Relaxed structures: amorphous SiO2/HfO2 with an oxide layer of 50% B and 50% Eu

Each slab has the added oxide between SiO2 below and HfO2 above. Learned potentials melted, quenched and relaxed it. DFT then relaxed only its middle, for up to 12 steps.

A slab (B4Eu4Hf24O108Si24), relaxed in r2SCAN:
164
Lattice="10.5 0 0 0 10.5 0 0 0 29" pbc="T T F"
O 4.413 2.258 5.246
O 3.94 5.146 5.296
O 2.058 3.404 5.434
O 4.41 7.723 5.55
O 5.436 10.142 5.637
O 2.868 0.084 5.706
O 1.858 6.798 5.705
Si 3.628 3.621 5.779
O 9.622 7.086 5.754
O 0.536 1.276 5.943
O 7.02 7.79 5.911
Si 4.308 0.776 5.994
Si 3.434 6.524 6.032
O 0.703 9.109 6.124
Si 5.616 8.594 6.201
O 10.113 3.799 6.275
Si 0.883 2.815 6.364
O 7.891 5.193 6.384
Si 0.564 7.515 6.382
Si 1.424 10.497 6.443
Si 8.194 6.815 6.505
Si 8.693 3.921 7.048
O 8.135 2.381 7.096
O 3.928 3.719 7.368
O 4.317 1.161 7.586
O 3.536 6.479 7.642
O 5.439 8.671 7.817
O 1.507 2.741 7.88
O 0.491 7.145 7.978
O 1.609 0.13 8.065
O 6.822 0.281 8.114
O 8.406 7.182 8.086
Si 4.563 2.6 8.323
Si 7.302 1.797 8.38
O 6.127 2.892 8.421
O 8.848 4.271 8.609
Si 1.221 1.483 8.867
Si 9.74 7.282 9.024
Si 6.03 9.64 8.968
O 10.183 0.99 9.188
Si 3.474 6.566 9.236
O 2.931 8.101 9.553
O 9.698 8.8 9.698
O 4.057 2.79 9.821
O 4.931 6.246 9.85
O 4.83 10.243 9.886
O 7.677 1.747 9.954
O 2.37 5.623 9.992
Si 8.816 4.775 10.142
O 9.778 6.104 10.114
O 7.002 8.932 10.098
O 1.834 1.78 10.311
Si 10.149 10.255 10.29
O 7.363 5.343 10.443
O 1.162 9.897 10.795
Si 2.196 8.678 10.86
Si 3.175 2.309 11.064
O 9.221 3.456 11.108
Si 5.933 5.787 11.074
Si 8.455 1.985 11.323
O 9.409 0.63 11.492
Si 1.86 5.861 11.533
Si 4.599 10.235 11.488
O 1.464 7.498 11.681
Si 6.936 8.604 11.724
O 3.985 1.149 11.883
O 6.165 7.197 11.907
O 3.42 9.146 11.875
O 5.469 4.599 11.987
O 0.604 5.064 12.031
O 2.698 3.287 12.2
O 5.947 9.827 12.277
O 8.31 8.618 12.546
O 3.095 5.86 12.575
O 7.637 2.154 12.689
Eu 0.64 3.356 13.228
Eu 4.277 4.239 13.743
Eu 3.026 7.651 13.825
B 9.062 8.624 13.753
B 6.92 1.945 13.879
O 5.617 2.307 14.059
O 9.596 7.476 14.252
O 9.292 9.803 14.392
O 4.644 8.849 14.682
O 2.336 3.511 14.752
O 7.494 1.276 14.93
O 0.043 4.761 14.901
O 4.329 6.202 14.966
O 7.161 6.691 15.339
Eu 5.228 0.384 15.499
O 10.433 2.104 15.464
O 1.59 7.645 15.55
Hf 10.434 6.48 15.728
Hf 9.233 0.618 15.866
Hf 5.407 7.54 15.964
Hf 1.222 3.46 16.299
O 3.124 10.339 16.447
B 7.569 6.512 16.59
O 6.486 9.326 16.551
O 0.036 10 17.023
O 8.852 6.296 17.084
Hf 2.255 8.698 17.172
O 2.501 2.454 17.335
O 1.044 5.27 17.263
O 3.954 7.63 17.53
O 6.618 6.586 17.617
O 5.234 0.956 17.671
O 8.29 1.096 17.665
Hf 3.316 0.951 18.188
O 0.82 7.726 18.351
Hf 6.801 10.098 18.401
O 8.493 8.999 18.841
O 2.077 9.925 18.799
O 8.163 4.027 18.918
Hf 10.368 9.589 18.902
Hf 8.108 5.928 19.11
Hf 1.215 5.801 19.187
O 5.397 9.105 19.328
Hf 8.353 2.117 19.441
O 1.256 3.737 19.536
Hf 4.781 7.317 19.483
O 9.971 0.951 19.909
O 6.8 1.061 19.909
O 3.01 6.351 19.909
O 2.668 1.776 19.997
O 9.912 6.109 19.952
O 6.371 6.25 20.027
B 1.697 2.704 20.255
O 1.224 2.435 21.614
O 4.726 2.433 21.612
O 8.226 2.432 21.612
O 1.225 7.685 21.622
O 4.724 7.683 21.616
O 8.23 7.682 21.619
O 1.227 5.159 21.814
O 4.726 5.159 21.813
O 8.229 5.157 21.812
O 1.228 10.408 21.811
O 4.728 10.407 21.809
O 8.231 10.406 21.812
Hf 2.978 1.022 22.097
Hf 6.48 1.02 22.096
Hf 9.979 1.022 22.099
Hf 2.977 6.274 22.105
Hf 6.478 6.271 22.103
Hf 9.977 6.273 22.106
Hf 1.226 3.685 23.2
Hf 4.727 3.683 23.198
Hf 8.227 3.683 23.198
Hf 1.227 8.938 23.204
Hf 4.728 8.936 23.201
Hf 8.229 8.935 23.203
O 2.979 2.391 23.568
O 6.477 2.391 23.566
O 9.975 2.39 23.571
O 2.976 4.832 23.628
O 6.477 4.832 23.626
O 9.977 4.831 23.628
O 2.983 7.642 23.576
O 6.475 7.643 23.571
O 9.975 7.64 23.58
O 2.977 10.084 23.624
O 6.479 10.084 23.623
O 9.98 10.082 23.627

A slab (B4Eu4Hf24O108Si24), relaxed in r2SCAN:
164
Lattice="10.5 0 0 0 10.5 0 0 0 29" pbc="T T F"
O 0.461 9.756 5.229
O 0.655 1.933 5.334
O 9.621 7.134 5.424
O 3.019 0.403 5.662
O 9.746 4.379 5.728
Si 1.363 0.512 5.838
Si 9.87 8.713 5.923
O 8.379 9.39 5.912
Si 10.28 2.947 6.319
O 5.738 10.232 6.341
Si 9.252 5.818 6.372
Si 4.124 10.233 6.719
O 7.651 5.815 6.777
O 3.642 8.702 6.78
O 8.962 2.128 6.857
O 4.944 6.432 6.855
Si 7.14 9.61 6.969
O 2.16 6.698 7.318
O 0.056 8.493 7.375
O 1.25 0.537 7.455
Si 3.674 7.267 7.49
O 0.745 3.134 7.635
Si 6.43 6.566 7.57
O 6.796 8.162 7.633
O 10.139 5.967 7.728
Si 0.728 7.141 7.971
O 7.773 0.113 8.083
O 4.055 0.388 8.213
Si 8.644 1.46 8.309
Si 0.999 1.764 8.491
O 10.063 1.261 9.083
O 6.143 5.999 9.091
O 3.961 7.389 9.086
O 7.887 2.433 9.421
Si 3.706 1.209 9.524
O 2.102 1.399 9.581
O 4.239 2.722 9.638
O 0.935 7.436 9.553
Si 4.826 6.349 9.97
O 3.8 5.165 10.163
O 7.073 8.445 10.519
Si 3.537 3.709 10.75
O 4.221 0.42 10.829
O 1.915 3.526 10.774
Si 8.328 2.59 11.009
O 9.887 3.13 11.073
Si 0.797 7.896 11.098
O 9.74 8.508 11.304
O 8.38 6.208 11.406
Si 8.318 7.809 11.433
O 1.667 9.242 11.446
O 5.244 6.865 11.472
Si 0.817 2.794 11.698
O 8.135 1.226 11.812
Si 6.077 8.222 11.831
O 7.582 3.81 11.86
O 0.845 1.172 11.996
O 1.133 6.77 12.147
O 4.131 3.508 12.202
Si 4.404 0.169 12.392
O 5.017 9.179 12.532
Si 8.283 5.091 12.614
Si 1.523 10.33 12.633
O 7.415 8.17 12.81
O 5.363 1.205 13.146
O 3.007 0.171 13.2
O 1.173 3.416 13.169
Eu 9.058 0.339 13.543
O 9.599 5.043 13.452
O 7.075 5.523 13.739
Eu 4.989 4.506 13.85
O 0.605 9.892 13.899
Eu 1.101 5.778 14.062
B 6.203 1.207 14.2
O 9.976 2.142 14.305
B 0.604 2.814 14.295
O 3.434 5.828 14.4
O 7.012 0.184 14.559
O 6.221 2.438 14.882
B 7.219 6.181 15.012
O 8.908 8.384 15.054
O 6.258 7.182 15.222
O 1.519 7.718 15.26
O 1.433 3.093 15.389
Eu 3.712 7.71 15.556
Hf 0.135 8.98 15.85
Hf 7.171 8.981 15.879
O 5.159 9.499 15.928
O 8.058 5.771 15.966
O 9.201 0.086 16.093
O 5.653 4.472 16.293
Si 6.02 2.908 16.441
O 0.109 5.065 16.439
Si 0.81 3.65 16.762
O 4.785 2.075 17.075
O 7.297 2.502 17.414
O 10.24 2.525 17.435
O 10.207 7.732 17.484
O 3.139 9.185 17.517
Hf 4.824 0.015 17.594
O 4.02 6.795 17.56
O 7.153 7.639 17.64
O 0.847 10.068 17.57
O 7.01 10.291 17.61
Hf 8.796 0.938 17.744
Hf 9.146 6.015 17.688
O 1.952 3.69 17.944
Hf 5.743 5.896 17.96
O 2.995 0.879 18.11
B 2.165 10.167 18.189
O 7.496 5.01 18.622
O 5.054 4.209 18.911
Hf 3.533 2.677 18.969
O 10.135 4.946 19.033
O 9.009 9.917 19.142
Hf 3.55 8.02 19.229
O 5.219 9.407 19.206
Hf 0.211 8.593 19.266
Hf 7.262 8.759 19.288
Hf 0.164 3.172 19.364
Hf 6.868 3.261 19.353
O 2.016 9.629 19.524
O 8.791 2.18 19.633
O 5.365 1.829 19.697
O 5.392 6.945 19.731
O 1.77 7.15 19.723
O 8.851 7.362 19.696
O 1.82 2.126 19.88
O 0.088 3.1 21.384
O 3.585 3.102 21.381
O 7.087 3.103 21.381
O 0.091 8.353 21.377
O 3.588 8.352 21.379
O 7.091 8.353 21.378
O 0.087 0.574 21.577
O 3.587 0.575 21.574
O 7.09 0.577 21.575
O 0.085 5.825 21.578
O 3.588 5.825 21.576
O 7.086 5.825 21.576
Hf 1.837 1.689 21.865
Hf 5.338 1.689 21.863
Hf 8.839 1.69 21.866
Hf 1.837 6.939 21.861
Hf 5.337 6.94 21.862
Hf 8.835 6.939 21.863
Hf 0.086 4.353 22.967
Hf 3.587 4.352 22.966
Hf 7.085 4.353 22.965
Hf 0.087 9.6 22.965
Hf 3.587 9.603 22.963
Hf 7.088 9.603 22.963
O 1.837 3.057 23.338
O 5.337 3.056 23.336
O 8.838 3.058 23.338
O 1.837 8.307 23.332
O 5.34 8.309 23.333
O 8.838 8.308 23.334
O 1.838 0.248 23.391
O 5.337 0.249 23.388
O 8.837 0.249 23.392
O 1.837 5.498 23.389
O 5.337 5.499 23.39
O 8.834 5.498 23.392

A slab (B4Eu4Hf24O108Si24), relaxed in r2SCAN:
164
Lattice="10.5 0 0 0 10.5 0 0 0 29" pbc="T T F"
O 3.448 8.718 5.28
O 0.634 7.739 5.435
O 6.03 9.548 5.41
O 8.596 8.468 5.769
O 4.009 0.845 5.877
O 7.993 0.663 6.042
Si 2.166 7.961 6.006
Si 4.506 9.771 5.992
O 9.42 3.087 6.16
O 2.666 6.396 6.232
Si 7.485 9.611 6.183
O 3.148 3.468 6.344
O 9.349 5.873 6.252
Si 9.773 7.464 6.324
O 10.472 0.589 6.426
Si 9.185 1.55 6.72
Si 3.411 1.947 6.939
Si 2.521 4.906 6.94
Si 9.834 4.478 6.965
O 0.948 4.583 7.114
O 1.863 9.152 7.12
Si 1.078 0.036 7.482
O 2.069 1.305 7.597
O 4.611 9.432 7.589
O 7.209 9.273 7.746
O 10.144 7.732 7.901
O 4.399 2.02 8.237
O 8.902 1.745 8.32
O 3.348 5.159 8.298
O 9.188 4.302 8.454
Si 5.838 8.989 8.544
O 0.243 10.16 8.822
O 5.655 7.423 8.932
Si 0.143 8.568 9.24
Si 8.984 2.983 9.326
Si 3.905 1.95 9.801
Si 3.298 4.936 9.915
O 1.573 8.037 9.861
O 5.828 9.843 9.908
O 2.729 0.847 10.1
O 10.306 2.734 10.25
O 7.66 3.074 10.241
O 3.239 3.366 10.177
Si 5.849 6.647 10.345
O 7.309 5.953 10.404
O 4.658 5.586 10.524
O 9.606 8.453 10.479
O 1.998 5.47 10.715
O 5.047 1.706 10.894
O 9.885 5.468 11.052
B 10.251 2.085 11.436
Si 6.22 9.381 11.396
O 5.915 7.785 11.542
Si 2.004 8.167 11.458
Si 2.162 0.692 11.615
Si 8.386 5.748 11.604
O 7.758 9.632 11.742
Si 0.818 5.625 11.812
O 1.618 9.697 11.832
Si 7.691 2.929 11.864
O 0.838 1.55 12.015
Si 9.001 8.604 11.987
O 9.028 1.956 12.084
O 3.428 7.856 12.065
O 0.948 7.195 12.321
O 7.909 4.439 12.45
O 8.474 7.123 12.471
O 3.335 1.126 12.621
Si 5.034 1.349 12.554
O 6.54 2.16 12.612
O 5.396 10.16 12.557
O 0.858 4.669 13.078
O 9.756 9.309 13.207
Eu 4.406 8.418 14.005
Eu 9.131 0.84 14.268
O 4.946 1.587 14.265
Si 0.833 3.605 14.335
O 9.992 2.762 14.363
O 2.242 2.882 14.421
O 2.701 9.428 14.594
Eu 0.746 8.556 14.736
O 7.111 0.651 14.928
B 5.8 0.728 14.995
Eu 2.795 1.092 15.407
O 2.464 6.07 15.401
O 0.245 0.037 15.629
O 4.705 6.812 15.689
O 5.018 10.354 15.736
O 0.66 4.409 15.767
O 0.244 6.763 15.885
B 3.676 5.948 16.013
B 1.205 5.703 16.077
O 3.88 5.127 17.131
O 1.368 1.794 17.405
O 3.99 1.838 17.352
O 9.315 1.871 17.414
O 1.304 8.831 17.517
O 6.539 8.789 17.533
O 9.3 8.83 17.47
O 6.465 1.872 17.576
O 6.405 5.287 17.603
O 9.338 5.328 17.632
O 1.375 5.577 17.553
O 4.06 8.824 17.598
Hf 10.48 0.085 17.706
Hf 5.233 0.031 17.822
Hf 10.399 3.561 17.761
Hf 5.319 7.171 17.788
Hf 5.282 3.529 17.879
Hf 10.403 7.153 17.918
Hf 2.615 1.828 18.99
Hf 7.904 1.818 19.005
Hf 7.873 5.328 19.041
Hf 2.626 8.832 19.017
Hf 7.901 8.86 19.025
Hf 2.641 5.317 19.062
O 3.786 6.95 19.132
O 3.748 0.135 19.235
O 9.012 0.106 19.197
O 3.782 3.608 19.22
O 8.98 3.541 19.26
O 8.953 7.11 19.337
O 1.238 0.115 19.427
O 1.212 3.599 19.373
O 6.497 0.061 19.468
O 6.469 3.572 19.505
O 1.249 7.112 19.519
O 6.474 7.091 19.483
O 2.38 1.848 21.136
O 7.629 1.838 21.137
O 2.382 5.337 21.13
O 7.631 5.34 21.133
O 2.382 8.84 21.135
O 7.632 8.834 21.136
O 5.104 1.838 21.329
O 10.352 1.843 21.327
O 5.106 5.338 21.326
O 10.355 5.34 21.323
O 5.106 8.837 21.327
O 10.357 8.843 21.329
Hf 0.97 0.093 21.619
Hf 6.221 0.087 21.62
Hf 0.973 3.592 21.617
Hf 6.221 3.589 21.619
Hf 0.973 7.089 21.614
Hf 6.224 7.087 21.619
Hf 3.636 1.839 22.718
Hf 8.886 1.84 22.72
Hf 3.637 5.337 22.715
Hf 8.889 5.338 22.717
Hf 3.637 8.836 22.717
Hf 8.887 8.838 22.718
O 2.343 0.095 23.089
O 4.783 0.086 23.142
O 7.593 0.089 23.089
O 10.034 0.091 23.145
O 2.345 3.595 23.092
O 4.786 3.588 23.143
O 7.596 3.592 23.089
O 10.037 3.59 23.142
O 2.345 7.089 23.086
O 4.786 7.087 23.143
O 7.596 7.089 23.093
O 10.037 7.088 23.139

A slab (B4Eu4Hf24O108Si24), relaxed in r2SCAN:
164
Lattice="10.5 0 0 0 10.5 0 0 0 29" pbc="T T F"
O 6.463 9.793 5.243
O 0.962 0.732 5.297
O 8.982 10.395 5.304
O 3.79 0.089 5.525
O 9.45 2.54 5.545
O 8.366 7.775 5.481
O 7.145 3.904 5.624
Si 7.912 9.303 5.822
Si 9.97 1.032 5.904
O 9.337 5.275 5.854
O 4.889 5.607 5.927
O 4.597 8.189 5.971
Si 5.062 9.721 6.081
Si 2.286 0.317 6.161
O 4.737 3.018 6.167
Si 8.681 3.822 6.192
Si 5.747 4.28 6.359
Si 9.066 6.73 6.536
Si 4.341 6.861 6.832
O 0.046 7.358 6.866
O 1.889 9.407 6.872
O 2.49 1.681 7.034
O 2.732 6.909 7.178
Si 3.699 2.698 7.357
Si 1.471 7.931 7.43
O 9.979 0.842 7.52
O 7.829 9.237 7.456
O 5.452 10.163 7.62
O 8.748 3.639 7.812
O 8.011 6.479 7.796
O 3.157 4.156 7.897
O 6.177 4.528 7.91
O 5.326 6.929 8.142
O 0.675 4.201 8.536
Si 6.609 5.971 8.516
Si 6.807 9.943 8.51
O 4.516 2.015 8.576
O 7.707 0.707 9.002
Si 9.351 0.78 9.019
O 1.146 8.031 8.992
Si 9.728 3.698 9.094
Si 2.166 4.242 9.165
O 9.756 2.193 9.734
O 6.293 9.082 9.791
O 9.923 9.966 9.784
O 2.72 0.334 9.869
Si 3.546 1.736 9.908
O 2.396 2.881 10.012
O 2.636 5.446 10.145
O 7.081 6.119 10.066
O 9.302 4.779 10.203
Si 0.188 8.569 10.169
O 9.551 7.44 10.556
Si 8.579 6.113 10.777
O 4.386 1.801 11.283
O 1.337 8.918 11.281
Si 5.699 9.389 11.26
Si 2.541 10.042 11.307
O 4.084 9.434 11.417
O 6.595 0.146 11.733
Si 3.268 5.394 11.65
O 4.425 4.284 11.912
O 3.997 6.808 11.938
O 8.339 5.865 12.34
O 5.947 8.183 12.382
O 2.203 0.506 12.517
Si 4.61 2.808 12.558
O 2.09 5.072 12.687
B 4.674 7.614 12.771
O 6.188 2.541 12.922
Si 6.759 1.044 13.066
O 8.276 1.057 13.583
B 7.93 6.192 13.61
O 3.779 2.531 13.938
O 8.031 7.539 13.996
Eu 1.156 1.511 14.109
O 4.399 7.939 14.054
O 5.853 0.239 14.18
O 7.5 5.261 14.49
O 10.314 10.207 14.522
Hf 2.026 5.032 14.638
Hf 6.406 8.684 14.675
Si 8.943 0.446 14.973
O 1.263 6.816 14.964
O 1.053 3.499 15.113
Eu 9.861 7.947 15.506
O 7.986 9.718 15.505
O 2.458 0.648 15.707
O 3.668 5.41 15.714
Eu 4.658 1.316 15.766
Eu 2.895 8.123 15.834
O 9.325 1.734 15.866
O 6.395 7.197 16.028
O 5.133 9.417 16.271
O 9.288 5.973 16.412
O 5.591 4.136 16.459
Hf 7.352 5.278 16.489
B 4.281 4.536 16.625
O 1.045 8.88 16.753
B 2.187 0.757 17.068
O 8.602 3.948 17.618
O 3.51 3.997 17.626
O 3.396 0.719 17.738
O 0.997 0.941 17.693
Hf 5.652 8.042 17.711
O 3.743 7.542 17.798
O 8.961 0.324 17.945
Hf 9.733 2.295 17.857
O 9.513 7.793 18.049
Hf 10.096 5.44 18.221
O 6.891 6.465 18.302
Hf 0.052 9.531 18.365
O 0.655 3.661 18.536
O 1.453 6.057 18.787
O 5.98 1.098 18.909
O 6.783 9.04 18.987
Hf 2.587 4.186 19.371
Hf 7.764 0.441 19.527
Hf 4.216 0.647 19.527
Hf 2.666 7.531 19.549
Hf 8.128 7.553 19.522
O 1.363 8.988 19.625
O 9.01 2.034 19.775
O 9.2 5.871 19.92
O 3.581 2.45 19.996
O 3.682 5.746 20.023
O 4.041 9.188 19.964
O 9.093 9.348 20.045
O 2.559 0.54 21.634
O 7.812 0.546 21.62
O 2.56 4.03 21.641
O 7.812 4.042 21.62
O 2.562 7.528 21.634
O 7.814 7.54 21.618
O 5.082 0.542 21.818
O 10.337 0.542 21.83
O 5.085 4.04 21.824
O 10.338 4.04 21.833
O 5.086 7.538 21.814
O 10.34 7.543 21.825
Hf 3.965 2.29 22.12
Hf 9.221 2.292 22.112
Hf 3.967 5.788 22.119
Hf 9.223 5.792 22.108
Hf 3.969 9.288 22.111
Hf 9.224 9.292 22.109
Hf 1.305 0.538 23.221
Hf 6.553 0.543 23.203
Hf 1.303 4.037 23.225
Hf 6.556 4.043 23.205
Hf 1.304 7.537 23.219
Hf 6.555 7.542 23.2
O 0.152 2.289 23.649
O 2.596 2.282 23.598
O 5.404 2.292 23.64
O 7.843 2.296 23.577
O 0.152 5.792 23.645
O 2.595 5.787 23.593
O 5.405 5.795 23.64
O 7.844 5.796 23.572
O 0.153 9.29 23.647
O 2.596 9.283 23.582
O 5.404 9.292 23.633
O 7.843 9.293 23.57

A slab (B4Eu4Hf24O108Si24), relaxed in r2SCAN:
164
Lattice="10.5 0 0 0 10.5 0 0 0 29" pbc="T T F"
O 3.967 4.629 5.147
O 3.258 1.998 5.382
O 1.226 3.705 5.438
O 4.621 7.228 5.479
Si 2.859 3.557 5.742
O 6.643 5.344 5.809
Si 5.016 5.669 5.894
O 6.356 9.007 6.144
O 9.648 1.973 6.21
O 9.304 4.615 6.19
O 8.404 7.239 6.247
O 3.869 9.921 6.198
Si 10.417 3.417 6.42
Si 4.815 8.59 6.413
O 8.76 9.915 6.371
Si 3.644 0.997 6.628
Si 8.084 5.656 6.574
Si 7.81 8.662 6.776
Si 8.967 0.831 7.159
O 5.014 1.647 7.217
O 2.965 3.715 7.353
O 4.716 5.544 7.471
O 7.546 1.38 7.717
O 2.458 1.23 7.771
O 0.539 3.223 7.939
O 4.599 8.04 7.943
O 2.336 6.853 8.127
O 8.011 5.58 8.203
Si 2.073 2.758 8.305
Si 6.07 1.26 8.364
Si 3.93 6.607 8.369
O 7.625 8.585 8.409
O 9.85 0.458 8.453
O 5.637 10.237 8.733
O 10.43 6.488 8.927
O 0.984 8.976 9.018
Si 1.22 7.408 9.161
Si 9.046 5.771 9.441
Si 6.593 9.161 9.546
O 5.89 2.243 9.61
Si 0.067 10.173 9.675
O 2.5 3.097 9.8
O 3.99 6.04 9.872
O 9.244 4.279 10.076
O 5.819 7.964 10.33
O 0.939 0.834 10.465
O 8.462 6.666 10.651
O 1.779 7.247 10.752
O 9.8 9.396 10.831
O 7.219 10.025 10.808
Si 5.834 2.497 11.196
Si 3.079 6.311 11.182
Si 2.901 3.409 11.33
O 4.509 3.364 11.528
Si 8.793 3.675 11.522
O 7.259 3.145 11.578
O 2.479 4.93 11.73
Si 0.669 1.542 11.92
O 9.852 2.518 11.894
Si 5.574 7.643 11.918
O 5.613 1.144 12.056
O 2.014 2.419 12.237
O 4.087 7.06 12.178
Si 8.284 6.447 12.271
Si 6.53 10.336 12.259
O 6.673 6.623 12.511
O 8.793 4.916 12.58
Eu 0.323 8.662 12.575
O 5.603 9.072 12.684
O 0.486 0.454 13.096
O 9.152 7.472 13.118
O 7.5 0.08 13.534
O 2.07 7.458 14.1
B 1.245 4.525 14.783
O 2.517 4.844 14.833
O 0.613 3.237 14.851
O 0.445 9.019 14.914
O 0.095 5.316 15.046
B 1.625 8.329 15.008
Si 7.361 10.224 15.119
B 10.004 4.067 15.313
Eu 0.504 0.898 15.396
O 2.681 0.968 15.41
O 7.293 8.64 15.527
O 5.947 0.208 15.769
O 8.755 0.202 15.816
O 5.104 3.026 15.927
Hf 3.165 6.397 15.938
O 8.987 3.608 15.984
O 5.091 6.248 15.999
O 2.394 8.358 16.154
Hf 4.3 1.274 16.289
Eu 9.369 8.616 16.588
Hf 5.452 4.524 17.052
Eu 5.628 8.593 17.238
O 3.245 4.95 17.449
O 0.606 10.083 17.443
O 7.337 5.025 17.591
O 0.22 2.18 17.794
O 3.405 2.26 17.887
O 7.293 2.272 17.903
O 0.211 4.689 17.883
O 0.365 7.439 17.928
O 3.63 7.44 17.883
O 4.081 10.258 17.892
Hf 8.821 3.578 18.01
O 7.652 7.766 17.999
Hf 1.964 8.719 18.201
Hf 1.826 3.522 18.276
O 8.976 9.927 18.93
O 5.329 4.929 19.086
B 8.009 8.803 19.1
O 6.726 9.58 19.097
Hf 0.139 0.718 19.209
Hf 3.545 0.972 19.428
Hf 7.21 1.024 19.402
Hf 0.245 6.05 19.386
Hf 3.712 6.117 19.43
Hf 7.166 6.162 19.366
O 8.891 5.065 19.577
O 1.922 10.174 19.6
O 1.963 4.91 19.716
O 8.989 2.061 19.834
O 5.375 1.754 19.893
O 1.839 2.186 19.871
O 5.42 7.304 19.89
O 1.951 7.444 19.89
O 8.588 7.757 19.991
O 0.134 0.972 21.535
O 3.639 0.972 21.54
O 7.136 0.974 21.538
O 0.137 6.221 21.536
O 3.638 6.222 21.539
O 7.132 6.223 21.54
O 0.138 3.497 21.731
O 3.64 3.499 21.731
O 7.133 3.5 21.733
O 0.136 8.749 21.731
O 3.639 8.749 21.732
O 7.135 8.751 21.73
Hf 1.889 2.383 22.019
Hf 5.386 2.382 22.023
Hf 8.885 2.383 22.02
Hf 1.887 7.634 22.017
Hf 5.387 7.632 22.021
Hf 8.886 7.634 22.02
Hf 0.138 4.969 23.119
Hf 3.639 4.969 23.122
Hf 7.136 4.968 23.124
Hf 0.138 10.222 23.12
Hf 3.639 10.218 23.123
Hf 7.137 10.22 23.122
O 1.883 1.014 23.493
O 5.391 1.013 23.498
O 8.889 1.013 23.495
O 1.89 3.821 23.546
O 8.886 3.819 23.546
O 1.884 6.263 23.489
O 5.387 6.262 23.497
O 8.888 6.26 23.49
O 1.889 9.073 23.544
O 5.388 9.07 23.549
O 8.886 9.071 23.546
O 5.385 3.818 23.554

A slab (B4Eu4Hf24O108Si24), relaxed in r2SCAN:
164
Lattice="10.5 0 0 0 10.5 0 0 0 29" pbc="T T F"
O 2.502 4.258 5.13
O 5.231 5.897 5.352
O 10.445 3.09 5.548
Si 3.899 4.96 5.779
O 7.493 2.953 5.974
O 7.966 6.501 6.009
Si 1.437 3.488 6.143
O 4.702 3.563 6.107
Si 9.06 3.06 6.489
Si 6.396 6.218 6.496
O 0.376 6.528 6.522
O 2.119 2.193 6.807
O 3.147 6.063 6.752
Si 6.14 3.351 6.856
Si 9.309 6.097 6.892
O 9.16 4.525 7.133
O 6.425 4.864 7.433
Si 1.668 5.991 7.442
O 5.918 7.503 7.352
O 9.197 1.808 7.522
O 1.319 4.409 7.503
O 5.834 2.175 7.926
O 5.696 10.062 8.09
O 3.481 0.656 8.172
O 9.209 6.753 8.34
Si 2.323 1.757 8.36
Si 6.169 8.598 8.511
Si 5.029 0.92 8.59
O 7.749 8.847 8.703
O 0.892 1.212 8.881
O 1.892 6.64 8.922
Si 9.854 1.72 9.005
O 3.062 2.927 9.175
Si 8.901 7.914 9.396
O 9.761 3.168 9.767
O 5.354 8.096 9.819
O 10.193 8.831 9.771
O 9.156 0.678 10.005
O 7.755 4.822 10.011
O 5.211 4.069 10.113
O 5.021 1.383 10.177
O 10.45 5.653 10.228
Si 4.191 2.858 10.306
Si 1.509 6.019 10.442
Si 9.313 4.555 10.497
O 8.348 7.352 10.811
O 2.207 4.629 10.938
Si 6.427 4.747 10.934
Si 9.966 10.044 10.855
Si 5.419 7.709 11.396
O 0.841 0.091 11.493
O 5.844 6.134 11.549
O 1.828 6.981 11.699
O 3.55 2.649 11.752
O 8.996 9.562 12.048
O 9.163 4.641 12.115
O 4.04 8.137 12.119
O 6.551 8.66 12.054
O 6.75 3.703 12.184
Si 8.138 8.184 12.231
Si 2.554 3.867 12.362
Eu 5.053 0.72 12.613
Si 2.662 7.684 12.943
O 3.031 0.402 13.018
O 1.203 3.174 12.956
Si 8.198 3.733 13.043
Si 1.53 10.417 12.975
O 9.089 2.361 13.053
O 3.543 4.662 13.283
O 1.585 8.85 13.344
O 8.495 7.382 13.526
Si 0.058 2.398 13.813
O 0.566 0.817 13.993
O 5.269 2.148 14.229
O 6.304 10.229 14.19
O 3.172 7.107 14.354
O 7.695 4.236 14.481
Eu 5.267 4.35 14.586
O 6.221 7.938 15.056
B 5.922 9.211 15.06
O 10.268 2.904 15.311
O 8.09 1.43 15.608
Eu 8.292 7.361 15.724
Hf 6.205 1.242 15.801
O 2.611 4.779 16.033
O 9.992 8.829 16.012
O 5.298 9.873 16.168
Hf 3.237 6.601 16.316
Eu 10.319 0.714 16.399
O 6.219 3.194 16.383
O 5.151 5.62 16.446
B 0.808 8.572 16.352
Hf 8.385 3.382 16.456
O 8.988 5.366 16.616
O 1.371 7.369 16.616
O 1.611 9.713 16.592
O 1.31 2.071 17.673
Hf 2.044 3.99 17.738
O 9.199 2.075 17.843
O 3.968 8.153 17.814
O 7.214 8.254 17.759
O 3.945 3.071 17.918
B 9.62 5.457 17.891
O 6.619 0.82 18.065
Hf 5.499 4.384 18.058
O 0.251 4.755 18.072
Hf 5.661 9.539 18.136
O 7.454 3.863 18.28
O 3.242 5.624 18.46
O 4.028 0.207 18.595
Hf 2.233 9.733 18.57
O 0.069 10.118 18.622
O 8.973 6.2 18.82
O 5.837 6.017 19.294
Hf 7.628 2.183 19.437
Hf 0.282 1.917 19.492
Hf 7.511 7.263 19.487
B 9.498 9.943 19.49
Hf 3.681 1.95 19.577
Hf 4.007 7.086 19.55
O 2.004 0.716 19.896
O 5.619 2.97 19.901
O 2.093 3.255 19.895
O 2.395 8.352 19.936
O 5.662 8.539 19.944
O 8.982 8.752 19.92
O 9.023 0.633 19.966
O 9.273 3.19 20.092
O 0.42 2.046 21.628
O 3.917 2.046 21.628
O 7.419 2.048 21.627
O 0.421 7.296 21.63
O 3.918 7.296 21.631
O 7.422 7.297 21.63
O 0.425 4.573 21.825
O 3.924 4.572 21.824
O 7.425 4.574 21.822
O 0.423 9.822 21.824
O 3.923 9.821 21.824
O 7.424 9.823 21.821
Hf 2.174 3.457 22.114
Hf 5.674 3.459 22.111
Hf 9.174 3.459 22.112
Hf 2.173 8.708 22.116
Hf 5.673 8.71 22.113
Hf 9.173 8.709 22.114
Hf 0.424 0.794 23.212
Hf 3.924 0.795 23.212
Hf 7.424 0.795 23.21
Hf 0.426 6.044 23.214
Hf 3.926 6.042 23.214
Hf 7.425 6.044 23.213
O 2.17 2.087 23.587
O 5.671 2.089 23.583
O 9.171 2.089 23.583
O 2.176 4.896 23.639
O 5.676 4.897 23.638
O 9.175 4.897 23.637
O 2.171 7.337 23.589
O 5.671 7.338 23.586
O 9.173 7.338 23.587
O 2.174 10.146 23.638
O 5.675 10.147 23.637
O 9.174 10.147 23.637
